Relaxed surfaces of RuZr2Pd2Pb2 (I4/mmm)

Miller indices refer to the conventional cell with roughly a = 3.3 Å, c = 24.9 Å. A slab's termination, or an adsorbate's site, needn't be the most stable one. Unless it was free, the lattice is the bulk crystal's, which may come from another functional.

A (001) slab (2 Pb, 2 Pd, 1 Ru and 2 Zr atoms), relaxed in r2SCAN:
7
Lattice="3.3315 0 0 0 3.3315 0 0 0 25.1941" pbc="T T F"
Pb 0 0 7.501
Pd 1.666 1.666 9.468
Zr 0 0 10.965
Ru 1.666 1.666 12.597
Zr 0 0 14.229
Pd 1.666 1.666 15.726
Pb 0 0 17.693
